Relaxed crystal structures

Li2ThSe3 (C2/m), relaxed in rev-vdW-DF2:
{"group": "C2/m", "cell": {"a": 7.136, "b": 12.359, "c": 6.844, "beta": 110.38}, "sites": [["Th", "4g", 0, 0.1664, 0], ["Li", "2b", 0, 0.5, 0], ["Li", "2c", 0, 0, 0.5], ["Li", "4h", 0, 0.6693, 0.5], ["Se", "4i", 0.2527, 0, 0.2596], ["Se", "8j", 0.2519, 0.3337, 0.2569]]}

Ba2Cu2ThSe5 (C2/m), relaxed in rev-vdW-DF2:
{"group": "C2/m", "cell": {"a": 14.09, "b": 4.263, "c": 9.727, "beta": 115.65}, "sites": [["Th", "2a", 0, 0, 0], ["Ba", "4i", 0.8254, 0, 0.307], ["Cu", "4i", 0.552, 0, 0.2892], ["Se", "4i", 0.379, 0, 0.0631], ["Se", "4i", 0.151, 0, 0.3174], ["Se", "2d", 0, 0.5, 0.5]]}

CaThSe3 (R-3), relaxed in rev-vdW-DF2:
{"group": "R-3", "cell": {"a": 7.417, "c": 19.523}, "sites": [["Ca", "6c", 0, 0, 0.3549], ["Th", "6c", 0, 0, 0.1531], ["Se", "18f", 0.3073, 0.0134, 0.2509]]}

CaThSi2Se6 (R3), relaxed in rev-vdW-DF2:
{"group": "R3", "cell": {"a": 6.905, "c": 20.285}, "sites": [["Th", "3a", 0, 0, 0.3333], ["Ca", "3a", 0, 0, 0.6698], ["Si", "3a", 0, 0, 0.0577], ["Si", "3a", 0, 0, 0.945], ["Se", "9b", 0.3147, 0.9889, 0.091], ["Se", "9b", 0.6786, 0.9982, 0.9117]]}

Li2ThSe3 (R3), relaxed in rev-vdW-DF2:
{"group": "R3", "cell": {"a": 7.259, "c": 20.596}, "sites": [["Th", "3a", 0, 0, 0.3333], ["Th", "3a", 0, 0, 0.6662], ["Li", "3a", 0, 0, 0.0142], ["Se", "9b", 0.3287, 0.0005, 0.0726], ["Se", "9b", 0.6533, -0.0004, 0.9144], ["Li", "9b", 0.3451, 0.0109, 0.1946]]}

Li2ThSe3 (R-3), relaxed in rev-vdW-DF2:
{"group": "R-3", "cell": {"a": 7.027, "c": 20.164}, "sites": [["Th", "6c", 0, 0, 0.3318], ["Li", "3a", 0, 0, 0], ["Li", "3b", 0, 0, 0.5], ["Li", "6c", 0, 0, 0.1566], ["Se", "18f", 0.3349, -0.0024, 0.0858]]}

Li2CaThSe4 (Pm), relaxed in rev-vdW-DF2:
{"group": "Pm", "cell": {"a": 7.241, "b": 4.24, "c": 6.909, "beta": 89.3}, "sites": [["Th", "1a", 0, 0, 0], ["Ca", "1b", 0.4966, 0.5, 0.0016], ["Se", "1a", 0.3238, 0, 0.219], ["Se", "1b", 0.8339, 0.5, 0.2229], ["Se", "1a", 0.6733, 0, 0.7482], ["Se", "1b", 0.1623, 0.5, 0.744], ["Li", "1a", 0.3492, 0, 0.5767], ["Li", "1b", 0.8276, 0.5, 0.5877]]}

Li2CaThSe4 (Pm), relaxed in r2SCAN:
{"group": "Pm", "cell": {"a": 7.29, "b": 4.269, "c": 6.941, "beta": 89.37}, "sites": [["Th", "1a", 0, 0, 0], ["Ca", "1b", 0.4969, 0.5, 0.0004], ["Se", "1a", 0.3236, 0, 0.2155], ["Se", "1b", 0.8347, 0.5, 0.2194], ["Se", "1a", 0.6746, 0, 0.748], ["Se", "1b", 0.1615, 0.5, 0.7468], ["Li", "1a", 0.3495, 0, 0.5726], ["Li", "1b", 0.8284, 0.5, 0.5847]]}
